Relaxed surfaces of PtZn3 (Pm-3n)

Miller indices refer to the conventional cell with roughly a = 7.7 Å. A slab's termination, or an adsorbate's site, needn't be the most stable one. Unless it was free, the lattice is the bulk crystal's, which may come from another functional.

A (100) slab (16 Pt and 48 Zn atoms), relaxed in r2SCAN with the first 28 atoms held:
64
Lattice="7.7201 0 0 0 7.7201 0 0 0 29.6603" pbc="T T F"
Pt 0 3.86 11.368
Zn 0 1.254 11.766
Zn 0 6.466 11.766
Zn 3.86 1.532 12.044
Zn 3.86 6.188 12.044
Pt 1.93 0 13.298
Pt 5.79 0 13.298
Zn 1.532 2.606 13.298
Zn 6.188 2.606 13.298
Pt 3.86 3.86 13.298
Zn 1.532 5.114 13.298
Zn 6.188 5.114 13.298
Zn 3.86 1.532 14.552
Zn 3.86 6.188 14.552
Zn 0 1.254 14.83
Zn 0 6.466 14.83
Pt 0 3.86 15.228
Zn 2.606 3.86 15.626
Zn 5.114 3.86 15.626
Zn 2.328 0 15.904
Zn 5.392 0 15.904
Pt 0 0 17.158
Pt 3.86 1.93 17.158
Zn 1.254 2.328 17.158
Zn 6.466 2.328 17.158
Zn 1.254 5.392 17.158
Zn 6.466 5.392 17.158
Pt 3.86 5.79 17.158
Zn 0 1.42 7.229
Pt 0 3.789 7.918
Zn 2.602 3.803 8.006
Zn 5.118 3.803 8.006
Zn 2.512 0.004 8.244
Zn 5.208 0.004 8.244
Pt 0 7.696 9.24
Pt 3.86 1.916 9.433
Zn 1.277 5.486 9.406
Zn 6.443 5.486 9.406
Pt 3.86 5.774 9.396
Zn 1.288 2.253 9.601
Zn 6.433 2.253 9.601
Zn 2.253 7.693 10.736
Zn 5.467 7.693 10.736
Zn 2.602 3.916 11.004
Zn 5.118 3.916 11.004
Zn 2.311 0 18.403
Zn 5.409 0 18.403
Zn 2.591 3.86 18.716
Zn 5.129 3.86 18.716
Pt 0 3.857 19.393
Zn 0 1.253 19.51
Zn 0 6.464 19.507
Zn 3.86 1.608 19.69
Zn 3.86 6.109 19.691
Pt 2.093 0 20.976
Pt 5.627 0 20.976
Zn 1.62 2.547 21.035
Zn 6.1 2.547 21.035
Zn 1.615 5.172 21.035
Zn 6.105 5.172 21.035
Pt 3.86 3.864 21.155
Zn 3.86 1.444 22.217
Zn 3.86 6.282 22.219
Zn 0 7.698 22.24

A (100) slab (16 Pt and 48 Zn atoms), relaxed in r2SCAN with the first 28 atoms held:
64
Lattice="7.7201 0 0 0 7.7201 0 0 0 29.3823" pbc="T T F"
Pt 0 3.86 11.368
Zn 0 1.254 11.766
Zn 0 6.466 11.766
Zn 3.86 1.532 12.044
Zn 3.86 6.188 12.044
Pt 1.93 0 13.298
Pt 5.79 0 13.298
Zn 1.532 2.606 13.298
Zn 6.188 2.606 13.298
Pt 3.86 3.86 13.298
Zn 1.532 5.114 13.298
Zn 6.188 5.114 13.298
Zn 3.86 1.532 14.552
Zn 3.86 6.188 14.552
Zn 0 1.254 14.83
Zn 0 6.466 14.83
Pt 0 3.86 15.228
Zn 2.606 3.86 15.626
Zn 5.114 3.86 15.626
Zn 2.328 0 15.904
Zn 5.392 0 15.904
Pt 0 0 17.158
Pt 3.86 1.93 17.158
Zn 1.254 2.328 17.158
Zn 6.466 2.328 17.158
Zn 1.254 5.392 17.158
Zn 6.466 5.392 17.158
Pt 3.86 5.79 17.158
Zn 0 1.539 7.117
Zn 0 6.181 7.117
Pt 0 3.86 7.912
Zn 2.594 3.86 8.009
Zn 5.126 3.86 8.009
Zn 2.568 0 8.233
Zn 5.153 0 8.233
Pt 0 0 9.077
Pt 3.86 1.942 9.438
Pt 3.86 5.779 9.438
Zn 1.288 2.244 9.56
Zn 6.432 2.244 9.56
Zn 1.288 5.476 9.56
Zn 6.432 5.476 9.56
Zn 2.232 0 10.725
Zn 5.489 0 10.725
Zn 2.607 3.86 11.02
Zn 5.113 3.86 11.02
Zn 2.322 0 18.358
Zn 5.398 0 18.358
Zn 2.598 3.86 18.694
Zn 5.122 3.86 18.694
Pt 0 3.86 19.291
Zn 0 1.239 19.567
Zn 0 6.481 19.567
Zn 3.86 1.633 19.686
Zn 3.86 6.088 19.686
Pt 2.023 0 20.872
Pt 5.697 0 20.872
Zn 1.631 2.562 20.971
Zn 6.089 2.562 20.971
Zn 1.631 5.158 20.971
Zn 6.089 5.158 20.971
Pt 3.86 3.86 21.208
Zn 3.86 1.384 22.161
Zn 3.86 6.336 22.161

A (110) slab (16 Pt and 48 Zn atoms), relaxed in r2SCAN with the first 26 atoms held:
64
Lattice="7.7201 0 0 0 10.9179 0 0 0 24.251" pbc="T T F"
Pt 3.86 6.824 10.121
Pt 0 9.553 10.121
Zn 1.254 7.105 10.402
Zn 6.466 7.105 10.402
Zn 2.606 9.272 10.402
Zn 5.114 9.272 10.402
Zn 3.86 0.759 11.289
Zn 0 4.7 11.289
Pt 1.93 2.729 11.486
Pt 5.79 2.729 11.486
Zn 0 0.759 11.682
Zn 3.86 4.7 11.682
Zn 2.606 7.105 12.569
Zn 5.114 7.105 12.569
Zn 1.254 9.272 12.569
Zn 6.466 9.272 12.569
Pt 0 6.824 12.85
Pt 3.86 9.553 12.85
Zn 2.328 0.887 13.328
Zn 5.392 0.887 13.328
Zn 1.532 4.572 13.328
Zn 6.188 4.572 13.328
Zn 0 2.533 13.456
Zn 3.86 2.926 13.456
Pt 0 0 14.215
Pt 3.86 5.459 14.215
Zn 2.552 1.661 7.239
Zn 5.169 1.661 7.239
Zn 1.309 3.798 7.239
Zn 6.412 3.798 7.239
Pt 0 1.454 7.579
Pt 3.86 4.005 7.579
Zn 2.428 6.323 7.773
Zn 5.292 6.323 7.773
Zn 1.432 10.054 7.773
Zn 6.288 10.054 7.773
Zn 0 7.934 7.928
Zn 3.86 8.443 7.928
Pt 0 5.526 8.616
Pt 3.86 10.851 8.616
Zn 3.86 2.522 9.618
Zn 0 2.937 9.618
Zn 1.591 0.815 9.701
Zn 6.129 0.815 9.701
Zn 2.269 4.644 9.701
Zn 5.451 4.644 9.701
Zn 3.86 8.028 14.855
Zn 0 8.348 14.855
Zn 1.522 6.185 15.206
Zn 6.198 6.185 15.206
Zn 2.338 10.191 15.206
Zn 5.382 10.191 15.206
Pt 3.86 1.427 15.563
Pt 0 4.032 15.563
Zn 1.276 1.674 15.88
Zn 6.444 1.674 15.88
Zn 2.584 3.784 15.88
Zn 5.136 3.784 15.88
Pt 1.93 8.188 16.716
Pt 5.79 8.188 16.716
Zn 3.86 6.416 16.797
Zn 0 9.961 16.797
Zn 0 6.549 17.199
Zn 3.86 9.828 17.199

A (210) slab (24 Pt and 72 Zn atoms), relaxed in r2SCAN with the first 39 atoms held:
96
Lattice="7.7201 0 0 0 17.2627 0 0 0 24.5776" pbc="T T F"
Pt 0 13.81 10.26
Zn 2.606 13.454 10.438
Zn 5.114 13.454 10.438
Zn 1.532 16.097 10.519
Zn 6.188 16.097 10.519
Zn 2.328 4.574 10.563
Zn 5.392 4.574 10.563
Zn 3.86 0.437 10.918
Zn 0 0.81 11.043
Pt 0 3.453 11.123
Zn 0 6.096 11.204
Zn 3.86 6.468 11.329
Zn 2.328 2.331 11.684
Zn 5.392 2.331 11.684
Zn 1.532 8.07 11.728
Zn 6.188 8.07 11.728
Zn 2.606 10.713 11.809
Zn 5.114 10.713 11.809
Pt 0 10.358 11.987
Zn 3.86 15.456 12.04
Zn 0 15.331 12.413
Zn 1.254 12.769 12.494
Zn 6.466 12.769 12.494
Pt 1.93 0 12.85
Pt 5.79 0 12.85
Pt 3.86 4.316 12.85
Pt 3.86 8.631 12.85
Pt 3.86 12.947 12.85
Zn 1.254 4.494 13.206
Zn 6.466 4.494 13.206
Zn 0 1.931 13.286
Zn 3.86 1.807 13.659
Pt 0 6.905 13.713
Zn 2.606 6.549 13.891
Zn 5.114 6.549 13.891
Zn 1.532 9.192 13.972
Zn 6.188 9.192 13.972
Zn 2.328 14.932 14.015
Zn 5.392 14.932 14.015
Zn 2.106 12.269 7.631
Zn 7.362 12.995 7.646
Zn 0.013 7.658 7.772
Pt 0.072 10.419 7.779
Zn 3.888 7.321 7.884
Zn 4.581 13.284 7.911
Zn 6.264 15.201 8.085
Zn 1.384 14.961 8.199
Zn 2.276 9.336 8.295
Zn 5.499 9.382 8.297
Zn 2.539 0.391 8.521
Zn 5.159 0.413 8.514
Zn 3.853 4.943 8.555
Pt 7.719 0.054 8.651
Zn 0.013 5.067 8.848
Zn 1.283 2.509 8.969
Zn 6.447 2.524 8.96
Pt 3.808 11.193 9.323
Pt 3.832 15.504 9.261
Pt 3.867 2.552 9.42
Pt 1.888 6.896 9.376
Pt 5.86 6.894 9.384
Zn 6.376 11.475 9.656
Zn 7.709 8.906 9.894
Zn 1.175 11.429 9.898
Zn 3.875 8.74 10.239
Zn 3.887 10.785 14.286
Zn 7.708 11.343 14.328
Pt 0.002 13.901 14.593
Zn 7.717 16.539 14.585
Zn 3.861 16.884 14.725
Zn 1.616 1.254 15.081
Zn 6.103 1.258 15.078
Zn 2.61 3.798 15.393
Zn 5.105 3.8 15.391
Pt 7.719 3.511 15.461
Zn 2.488 12.73 15.541
Zn 5.216 12.742 15.563
Zn 1.232 5.827 16.041
Zn 6.477 5.828 16.049
Pt 3.854 6.012 16.085
Zn 7.706 8.238 16.127
Pt 1.446 10.385 16.214
Pt 6.238 10.39 16.211
Pt 3.855 14.882 16.277
Pt 3.86 1.73 16.405
Zn 2.536 8.104 16.579
Zn 5.164 8.106 16.583
Zn 1.287 14.903 16.698
Zn 6.429 14.903 16.698
Zn 3.841 10.487 16.808
Zn 7.706 12.436 16.757
Pt 7.716 17.221 17.02
Zn 1.343 2.196 17.337
Zn 6.37 2.197 17.338
Zn 2.549 16.965 17.29
Zn 5.165 16.964 17.292

A (211) slab (32 Pt and 96 Zn atoms), relaxed in r2SCAN:
128
Lattice="10.9179 0 0 0 13.3717 0 0 0 26.6" pbc="T T F"
Zn 10.033 6.388 7.279
Zn 0.885 13.074 7.279
Zn 0.277 1.992 7.609
Zn 10.641 8.677 7.609
Zn 6.177 1.308 7.819
Zn 4.741 7.994 7.819
Zn 4.508 3.138 7.932
Zn 6.41 9.824 7.932
Zn 2.156 3.745 7.996
Pt 3.885 5.61 7.997
Zn 8.762 10.431 7.996
Pt 7.033 12.296 7.997
Zn 8.871 2.337 8.446
Zn 8.237 5.058 8.38
Zn 1.435 6.418 8.418
Zn 2.047 9.023 8.446
Zn 2.681 11.744 8.38
Zn 9.482 13.104 8.418
Pt 2.724 1.096 8.616
Pt 10.683 4.307 8.562
Pt 8.194 7.782 8.616
Pt 0.235 10.993 8.562
Zn 6.17 6.173 9.097
Zn 4.748 12.859 9.097
Pt 6.672 3.351 9.368
Pt 4.246 10.037 9.368
Zn 7.437 0.571 9.859
Zn 3.481 7.257 9.859
Zn 0.987 2.468 10.134
Zn 9.98 6.468 10.08
Zn 9.93 9.154 10.134
Zn 0.938 13.154 10.08
Zn 4.6 2.109 10.313
Zn 6.318 8.795 10.313
Zn 4.431 4.64 10.357
Zn 6.487 11.326 10.357
Zn 9.27 3.72 10.642
Zn 1.648 10.405 10.642
Zn 0.948 5 10.849
Zn 9.97 11.686 10.849
Pt 9.724 1.081 10.918
Pt 1.193 7.767 10.918
Zn 2.987 0.585 11.339
Zn 7.931 7.271 11.339
Pt 5.555 0.069 11.62
Zn 7.04 4.703 11.574
Pt 5.363 6.754 11.62
Zn 3.878 11.389 11.574
Zn 7.15 2.155 11.766
Pt 2.749 3.35 11.845
Zn 3.768 8.841 11.766
Pt 8.169 10.035 11.845
Zn 2.862 6.048 12.153
Zn 8.056 12.734 12.153
Zn 0.97 1.563 12.542
Zn 9.948 8.249 12.542
Pt 9.48 5.513 12.565
Pt 1.438 12.199 12.565
Zn 9.37 2.773 12.958
Zn 1.548 9.459 12.958
Zn 4.656 2.112 13.123
Zn 6.262 8.798 13.123
Zn 4.741 4.666 13.226
Zn 6.177 11.351 13.226
Zn 0.718 4.249 13.374
Zn 10.2 10.935 13.374
Zn 10.115 0.116 13.477
Zn 0.803 6.802 13.477
Zn 7.007 6.141 13.642
Zn 3.911 12.827 13.642
Pt 6.897 3.401 14.035
Pt 4.021 10.087 14.035
Zn 6.429 0.666 14.058
Zn 4.489 7.351 14.058
Zn 2.597 2.866 14.447
Zn 8.321 9.552 14.447
Zn 1.691 0.073 14.834
Pt 2.71 5.565 14.754
Zn 9.226 6.759 14.834
Pt 8.208 12.251 14.754
Pt 0.096 2.16 14.98
Zn 9.337 4.212 15.026
Pt 10.822 8.846 14.98
Zn 1.581 10.898 15.026
Zn 8.446 1.643 15.261
Zn 2.472 8.329 15.261
Pt 4.265 1.148 15.682
Pt 6.652 7.834 15.682
Zn 4.511 3.914 15.751
Zn 6.407 10.6 15.751
Zn 7.107 5.195 15.958
Zn 3.811 11.881 15.958
Zn 1.028 4.274 16.243
Zn 9.89 10.96 16.243
Zn 10.059 0.119 16.287
Zn 0.859 6.805 16.287
Zn 6.397 2.446 16.52
Zn 4.472 6.447 16.466
Zn 4.521 9.132 16.52
Zn 6.446 13.132 16.466
Zn 1.978 1.657 16.741
Zn 8.94 8.343 16.741
Pt 9.705 5.563 17.232
Pt 1.213 12.249 17.232
Zn 10.207 2.741 17.503
Zn 0.711 9.427 17.503
Pt 8.183 1.133 17.984
Pt 5.694 4.607 18.038
Pt 2.735 7.819 17.984
Pt 5.224 11.293 18.038
Zn 4.024 2.496 18.182
Zn 8.14 3.856 18.22
Zn 7.506 6.578 18.154
Zn 6.894 9.182 18.182
Zn 2.778 10.542 18.22
Zn 3.412 13.263 18.154
Pt 1.574 3.304 18.603
Zn 3.303 5.169 18.604
Pt 9.344 9.99 18.603
Zn 7.615 11.855 18.604
Zn 0.951 5.776 18.668
Zn 9.967 12.462 18.668
Zn 0.718 0.921 18.781
Zn 10.2 7.606 18.781
Zn 5.736 0.237 18.991
Zn 5.182 6.923 18.991
Zn 6.344 2.526 19.321
Zn 4.574 9.212 19.321

A (111) slab (24 Pt and 72 Zn atoms), relaxed in r2SCAN with the first 38 atoms held:
96
Lattice="10.9179 0 0 5.459 9.4552 0 0 0 27.0972" pbc="T T F"
Zn 11.805 2.413 11.073
Zn 7.105 7.481 11.073
Zn 13.844 9.017 11.073
Pt 9.553 3.94 11.567
Pt 13.647 6.303 11.567
Pt 9.553 8.667 11.567
Zn 6.346 0.739 12.062
Zn 2.926 3.59 12.062
Zn 7.105 5.126 12.062
Zn 1.646 0.074 12.521
Zn 10.031 1.389 12.521
Zn 4.7 7.993 12.521
Pt 5.459 3.152 12.682
Zn 11.805 4.915 12.842
Zn 9.272 6.23 12.842
Zn 11.677 7.766 12.842
Zn 3.813 1.177 13.301
Zn 7.992 2.713 13.301
Zn 4.572 5.564 13.301
Pt 8.188 0 13.796
Pt 1.365 2.364 13.796
Pt 6.824 7.091 13.796
Zn 10.031 3.891 14.29
Zn 13.451 6.742 14.29
Zn 9.272 8.278 14.29
Zn 6.218 1.689 14.75
Zn 3.813 3.225 14.75
Zn 6.346 4.54 14.75
Pt 10.918 6.303 14.91
Zn 10.159 1.462 15.071
Zn 15.49 8.067 15.071
Zn 7.105 9.381 15.071
Zn 12.564 4.329 15.53
Zn 8.385 5.865 15.53
Zn 11.805 8.716 15.53
Pt 4.094 0.788 16.024
Pt 8.188 3.152 16.024
Pt 4.094 5.516 16.024
Pt 2.791 0.009 7.487
Pt 9.514 2.413 7.487
Pt 4.071 7.033 7.487
Zn 11.556 3.874 7.834
Zn 8.495 6.966 7.834
Zn 12.703 8.07 7.834
Zn 4.633 1.851 7.995
Zn 6.998 3.087 7.995
Zn 4.746 4.517 7.995
Zn 9.286 0.01 8.226
Zn 0.825 1.408 8.226
Zn 6.266 8.036 8.226
Pt 10.918 6.303 8.346
Zn 9.073 4.485 8.749
Zn 13.416 5.615 8.749
Zn 10.266 8.811 8.749
Pt 6.872 0.815 9.286
Pt 2.729 3.097 9.286
Pt 6.776 5.544 9.286
Zn 2.533 0.463 9.961
Zn 9.251 1.962 9.961
Zn 4.593 7.03 9.961
Pt 0 0 10.402
Zn 11.681 4.862 10.371
Zn 9.288 6.364 10.371
Zn 11.785 7.685 10.371
Zn 4.618 1.768 10.598
Zn 7.078 3.115 10.598
Zn 4.681 4.572 10.598
Zn 8.387 0.426 16.49
Zn 1.634 1.979 16.49
Zn 6.356 7.05 16.49
Zn 10.168 4.792 16.9
Zn 12.602 6.41 16.9
Zn 9.984 7.709 16.9
Zn 6.29 1.746 17.219
Zn 3.826 3.135 17.219
Zn 6.261 4.575 17.219
Pt 0 0 17.258
Zn 10.022 2.448 17.82
Zn 14.705 7.455 17.82
Zn 8.027 9.007 17.82
Pt 12.279 3.948 18.275
Pt 8.197 6.303 18.275
Pt 12.278 8.66 18.275
Zn 4.624 0.66 18.867
Zn 8.035 3.675 18.867
Zn 3.718 5.121 18.867
Zn 9.164 0.227 19.11
Zn 1.073 1.405 19.11
Zn 6.139 7.823 19.11
Pt 5.459 3.152 19.262
Zn 10.199 4.993 19.421
Zn 12.412 6.336 19.421
Zn 10.142 7.581 19.421
Zn 7.135 1.364 19.727
Zn 3.073 2.594 19.727
Zn 6.169 5.497 19.727

A (221) slab (32 Pt and 96 Zn atoms), relaxed in r2SCAN with the first 48 atoms held:
128
Lattice="10.9179 0 0 5.459 16.3769 0 0 0 24.546" pbc="T T F"
Zn 2.533 2.073 10.44
Zn 7.105 4.825 10.472
Pt 2.729 8.188 10.512
Zn 7.105 11.552 10.552
Zn 13.451 14.304 10.584
Zn 4.572 3.56 10.83
Zn 4.7 10.074 10.97
Zn 9.272 12.826 11.003
Zn 11.805 4.31 11.095
Pt 10.918 1.82 11.155
Pt 9.553 5.914 11.155
Pt 6.824 14.102 11.155
Zn 15.49 15.706 11.216
Zn 7.105 7.19 11.308
Zn 11.677 9.943 11.341
Zn 6.346 0.079 11.481
Zn 2.926 5.712 11.726
Zn 9.272 8.464 11.759
Pt 13.647 11.828 11.799
Zn 9.272 15.191 11.839
Zn 8.385 1.567 11.871
Zn 11.805 7.199 12.117
Zn 1.646 0.088 12.289
Zn 11.677 13.713 12.257
Pt 4.094 1.365 12.442
Pt 5.459 5.459 12.442
Zn 4.572 7.949 12.382
Pt 6.824 9.553 12.442
Zn 6.346 2.969 12.502
Zn 9.272 10.829 12.595
Zn 4.7 13.582 12.627
Zn 10.031 3.719 12.767
Zn 13.451 9.351 13.013
Zn 7.105 12.104 13.045
Zn 1.646 2.453 13.125
Pt 13.647 15.467 13.085
Zn 7.992 5.206 13.158
Zn 4.572 10.838 13.403
Zn 10.159 0.975 13.543
Zn 3.813 3.728 13.576
Pt 12.283 5.004 13.729
Pt 10.918 9.098 13.729
Zn 11.805 11.589 13.669
Pt 9.553 13.192 13.729
Zn 10.031 6.608 13.789
Zn 6.218 0.844 13.914
Zn 7.105 14.469 13.882
Zn 6.346 7.358 14.054
Zn 10.839 0.659 7.394
Zn 13.115 9.127 7.381
Pt 11.201 7.371 7.492
Pt 12.434 11.585 7.53
Pt 9.745 3.221 7.564
Zn 11.674 4.904 7.565
Zn 10.315 15.803 7.587
Zn 9.153 5.784 7.669
Zn 14.685 12.729 7.654
Zn 12.56 14.119 7.755
Zn 4.966 5.168 7.934
Zn 10.659 9.816 7.908
Zn 7.316 4.05 8.027
Zn 2.785 6.819 8.039
Zn 10.176 12.668 8.03
Pt 2.775 0.73 8.122
Zn 7.88 11.804 8.115
Zn 4.528 2.678 8.291
Zn 6.129 13.686 8.333
Zn 1.071 2.627 8.533
Zn 4.737 8.546 8.533
Pt 5.464 11.056 8.613
Pt 14.933 15.159 8.619
Pt 6.869 6.703 8.678
Zn 7.108 0.011 8.759
Zn 8.413 14.541 8.994
Zn 9.15 1.292 9.223
Pt 2.774 4.533 9.207
Zn 9.318 7.834 9.211
Zn 7.169 9.203 9.29
Zn 13.821 10.609 9.381
Zn 6.402 16.148 9.572
Zn 11.696 6.528 9.761
Pt 10.905 14.551 9.845
Zn 4.607 0.704 9.905
Pt 6.774 2.306 9.881
Zn 9.356 3.656 10.039
Pt 9.414 10.455 9.962
Zn 11.714 12.067 10.019
Zn 4.679 6.459 10.091
Zn 4.624 12.851 10.259
Zn 13.861 13.038 14.184
Zn 9.274 15.853 14.241
Pt 8.154 2.573 14.324
Zn 3.727 6.151 14.298
Zn 8.422 8.78 14.282
Zn 11.738 14.487 14.592
Zn 6.259 4.511 14.73
Zn 15.561 15.267 14.922
Pt 1.34 0.518 15.027
Zn 12.497 7.347 15.025
Pt 4.079 8.648 15.032
Zn 6.253 10.199 15.126
Pt 5.488 12.699 15.084
Zn 3.711 1.732 15.554
Pt 8.246 6.446 15.646
Zn 8.066 0.315 15.672
Zn 10.361 2.324 15.678
Zn 1.734 3.181 15.697
Zn 12.555 9.748 15.744
Zn 10.266 11.095 15.696
Zn 7.963 12.245 15.777
Zn 10.646 5.211 15.858
Zn 3.77 10.992 16.041
Zn 6.161 2.401 16.167
Pt 4.21 4.192 16.202
Zn 10.215 8.088 16.164
Pt 12.462 12.329 16.188
Pt 10.934 16.31 16.239
Zn 8.493 4.043 16.339
Zn 10.094 13.702 16.369
Pt 8.29 9.781 16.542
Zn 6.5 14.532 16.526
Zn 6.376 8.063 16.573
Zn 2.055 5.445 16.69
Zn 4.145 6.8 16.78
Zn 14.721 13.561 16.775
Zn 8.519 15.799 16.761
Zn 6.304 5.491 17.042
Zn 12.609 14.714 17.143
